Relaxed surfaces of Ti2ZnN (Cmcm)

Miller indices refer to the conventional cell with roughly a = 3.0 Å, b = 16.2 Å, c = 4.2 Å. A slab's termination, or an adsorbate's site, needn't be the most stable one. Unless it was free, the lattice is the bulk crystal's, which may come from another functional.

A (010) slab with CO added as an adsorbate (CN16OTi32Zn16), relaxed in RPBE with the first 32 atoms held:
66
Lattice="6.0542 4.2073 0 -6.0542 4.2073 0 0 0 29.8443" pbc="T T F"
Zn 0 1.052 6.082
Zn -3.027 5.259 6.082
Zn 0 5.259 6.082
Zn 3.027 5.259 6.082
Ti -4.541 3.155 7.297
Ti -1.514 3.155 7.297
Ti 1.514 3.155 7.297
Ti 4.541 3.155 7.297
N -3.027 3.155 8.713
N 0 3.155 8.713
N 3.027 3.155 8.713
N 0 7.363 8.713
Ti 0 1.052 8.926
Ti -3.027 5.259 8.926
Ti 0 5.259 8.926
Ti 3.027 5.259 8.926
Ti -4.541 3.155 10.172
Ti -1.514 3.155 10.172
Ti 1.514 3.155 10.172
Ti 4.541 3.155 10.172
N -1.514 1.052 10.385
N 1.514 1.052 10.385
N -1.514 5.259 10.385
N 1.514 5.259 10.385
Ti 0 1.052 11.803
Ti -3.027 5.259 11.803
Ti 0 5.259 11.803
Ti 3.027 5.259 11.803
Zn -4.541 3.155 12.996
Zn -1.514 3.155 12.996
Zn 1.514 3.155 12.996
Zn 4.541 3.155 12.996
Zn 1.495 5.259 14.348
Zn 4.525 5.259 14.347
Zn -4.513 5.259 14.35
Zn -1.508 5.259 14.35
Ti -3.029 3.145 15.545
Ti -0.003 3.122 15.538
Ti 3.025 3.166 15.545
Ti -0.003 7.396 15.538
N -1.516 3.147 16.976
N -4.538 3.158 16.961
N 1.517 3.153 16.961
N 4.538 3.164 16.976
Ti -1.522 5.259 17.147
Ti 1.513 1.052 17.189
Ti 1.514 5.259 17.154
Ti 4.525 5.259 17.188
Ti -3.033 3.147 18.427
Ti 0.007 3.153 18.397
Ti 3.021 3.165 18.427
Ti 0.007 7.365 18.397
N 0.008 1.052 18.614
N -3.035 5.259 18.619
N -0.011 5.259 18.609
N 3.021 5.259 18.654
Ti -1.521 5.26 20.004
Ti 1.496 5.259 20.048
Ti 1.487 1.054 20.133
Ti -1.393 1.053 20.194
Zn -2.985 3.115 21.257
Zn 3.072 3.197 21.257
Zn -0.25 3.32 21.291
Zn -0.248 7.2 21.291
C -0.055 1.053 21.649
O 1.108 1.054 22.221

A (010) slab with CO added as an adsorbate (CN16OTi32Zn16), relaxed in RPBE with the first 32 atoms held:
66
Lattice="6.0542 4.2073 0 -6.0542 4.2073 0 0 0 29.8443" pbc="T T F"
Zn 0 1.052 6.082
Zn -3.027 5.259 6.082
Zn 0 5.259 6.082
Zn 3.027 5.259 6.082
Ti -4.541 3.155 7.297
Ti -1.514 3.155 7.297
Ti 1.514 3.155 7.297
Ti 4.541 3.155 7.297
N -3.027 3.155 8.713
N 0 3.155 8.713
N 3.027 3.155 8.713
N 0 7.363 8.713
Ti 0 1.052 8.926
Ti -3.027 5.259 8.926
Ti 0 5.259 8.926
Ti 3.027 5.259 8.926
Ti -4.541 3.155 10.172
Ti -1.514 3.155 10.172
Ti 1.514 3.155 10.172
Ti 4.541 3.155 10.172
N -1.514 1.052 10.385
N 1.514 1.052 10.385
N -1.514 5.259 10.385
N 1.514 5.259 10.385
Ti 0 1.052 11.803
Ti -3.027 5.259 11.803
Ti 0 5.259 11.803
Ti 3.027 5.259 11.803
Zn -4.541 3.155 12.996
Zn -1.514 3.155 12.996
Zn 1.514 3.155 12.996
Zn 4.541 3.155 12.996
Zn 1.514 1.052 14.344
Zn -1.494 5.259 14.346
Zn 1.514 5.259 14.35
Zn 4.523 5.259 14.346
Ti 0.003 3.135 15.538
Ti 3.025 3.135 15.538
Ti -3.029 3.176 15.538
Ti 0.003 7.383 15.538
N 1.514 3.145 16.962
N -4.54 3.165 16.962
N -1.513 3.155 16.957
N 4.541 3.155 16.957
Ti -1.509 1.052 17.162
Ti 1.514 1.052 17.198
Ti -1.517 5.259 17.162
Ti 1.514 5.259 17.162
Ti -3.027 3.16 18.412
Ti 0.001 3.151 18.412
Ti 3.027 3.151 18.412
Ti 0.001 7.367 18.412
N 0.004 1.051 18.646
N -3.029 5.259 18.646
N -0.004 5.259 18.614
N 3.033 5.259 18.614
Ti -1.503 5.259 20.032
Ti 1.514 5.26 20.018
Ti 4.531 5.258 20.032
Ti -4.54 5.257 20.204
Zn -2.985 3.118 21.245
Zn -0.037 3.193 21.244
Zn 3.067 3.192 21.245
Zn -0.039 7.324 21.245
C -4.542 5.256 22.296
O -4.543 5.255 23.475

A (150) slab with CO added as an adsorbate (CN16OTi32Zn16), relaxed in RPBE with the first 32 atoms held:
66
Lattice="8.4146 0 0 0 11.1942 0 0 0 22.3062" pbc="T T F"
Zn 1.052 4.35 6.199
Zn 5.259 4.35 6.199
N 3.155 0.622 6.356
N 7.363 0.622 6.356
Ti 1.052 0.476 6.501
Ti 5.259 0.476 6.501
N 1.052 9.583 6.476
N 5.259 9.583 6.476
Ti 3.155 2.617 6.568
Ti 7.363 2.617 6.568
Ti 3.155 9.808 6.736
Ti 7.363 9.808 6.736
Ti 1.052 7.551 6.785
Ti 5.259 7.551 6.785
Zn 3.155 5.618 6.931
Zn 7.363 5.618 6.931
Zn 1.052 2.538 8.363
Zn 5.259 2.538 8.363
Ti 3.155 0.653 8.6
Ti 7.363 0.653 8.6
Ti 1.052 9.659 8.667
Ti 5.259 9.659 8.667
N 1.052 7.552 8.791
N 5.259 7.552 8.791
N 3.155 9.782 8.802
N 7.363 9.782 8.802
Ti 1.052 5.472 8.94
Ti 5.259 5.472 8.94
Ti 3.155 7.69 8.919
Ti 7.363 7.69 8.919
Zn 3.155 3.579 9.252
Zn 7.363 3.579 9.252
Zn 5.255 0.559 10.524
Zn 1.046 0.471 10.567
Ti 7.27 9.843 10.847
Ti 5.256 7.602 10.887
Ti 3.227 9.835 10.855
N 1.049 5.52 11.037
N 5.259 5.511 11
Ti 1.066 7.601 10.984
N 3.165 7.748 11.047
N 7.362 7.748 11.014
Ti 3.159 5.613 11.108
Ti 7.366 5.608 11.118
Ti 1.049 3.446 11.193
Ti 5.27 3.438 11.173
Zn 3.143 1.579 11.404
Zn 7.366 1.58 11.411
Zn 5.228 9.704 12.923
Zn 1.021 9.923 12.879
Ti 5.261 5.457 13.044
Ti 7.324 7.712 13.018
Ti 1.052 5.598 13.139
Ti 3.099 7.665 13.11
Ti 1.036 1.517 13.217
Ti 5.253 1.49 13.205
N 3.23 5.631 13.244
Ti 3.14 3.605 13.27
Ti 7.384 3.636 13.286
N 7.322 5.704 13.313
C 0.971 7.841 13.254
N 5.263 3.466 13.409
N 1.044 3.519 13.467
Zn 7.32 11.034 13.653
Zn 3.154 11.054 13.655
O 1.552 7.297 14.41

A (150) slab with CO added as an adsorbate (CN16OTi32Zn16), relaxed in RPBE with the first 32 atoms held:
66
Lattice="8.4146 0 0 0 11.1942 0 0 0 22.3062" pbc="T T F"
Zn 1.052 4.35 6.199
Zn 5.259 4.35 6.199
N 3.155 0.622 6.356
N 7.363 0.622 6.356
Ti 1.052 0.476 6.501
Ti 5.259 0.476 6.501
N 1.052 9.583 6.476
N 5.259 9.583 6.476
Ti 3.155 2.617 6.568
Ti 7.363 2.617 6.568
Ti 3.155 9.808 6.736
Ti 7.363 9.808 6.736
Ti 1.052 7.551 6.785
Ti 5.259 7.551 6.785
Zn 3.155 5.618 6.931
Zn 7.363 5.618 6.931
Zn 1.052 2.538 8.363
Zn 5.259 2.538 8.363
Ti 3.155 0.653 8.6
Ti 7.363 0.653 8.6
Ti 1.052 9.659 8.667
Ti 5.259 9.659 8.667
N 1.052 7.552 8.791
N 5.259 7.552 8.791
N 3.155 9.782 8.802
N 7.363 9.782 8.802
Ti 1.052 5.472 8.94
Ti 5.259 5.472 8.94
Ti 3.155 7.69 8.919
Ti 7.363 7.69 8.919
Zn 3.155 3.579 9.252
Zn 7.363 3.579 9.252
Zn 5.255 0.493 10.627
Zn 1.053 0.47 10.67
Ti 1.051 7.586 10.882
Ti 5.261 7.577 10.879
Ti 3.163 9.803 10.861
Ti 7.364 9.798 10.86
N 1.055 5.502 11.012
N 5.248 5.497 11.012
N 3.158 7.731 11.017
N 7.362 7.727 11.008
Ti 3.154 5.633 11.147
Ti 7.358 5.625 11.134
Ti 1.033 3.444 11.161
Ti 5.269 3.436 11.184
Zn 3.142 1.652 11.341
Zn 7.369 1.567 11.436
Zn 5.3 9.671 12.833
Zn 1.013 9.618 12.896
Ti 7.34 7.728 13.018
Ti 3.18 7.754 13.027
Ti 1.069 5.5 13.067
Ti 5.24 5.487 13.077
Ti 5.136 1.494 13.338
N 1.001 3.538 13.321
Ti 7.361 3.632 13.28
N 3.16 5.725 13.344
N 7.363 5.71 13.325
Ti 3.144 3.534 13.44
N 5.287 3.501 13.396
Ti 1.194 1.513 13.463
Zn 7.381 11.008 13.555
Zn 3.148 10.615 13.681
C 3.29 1.42 14.194
O 2.473 2.16 14.991
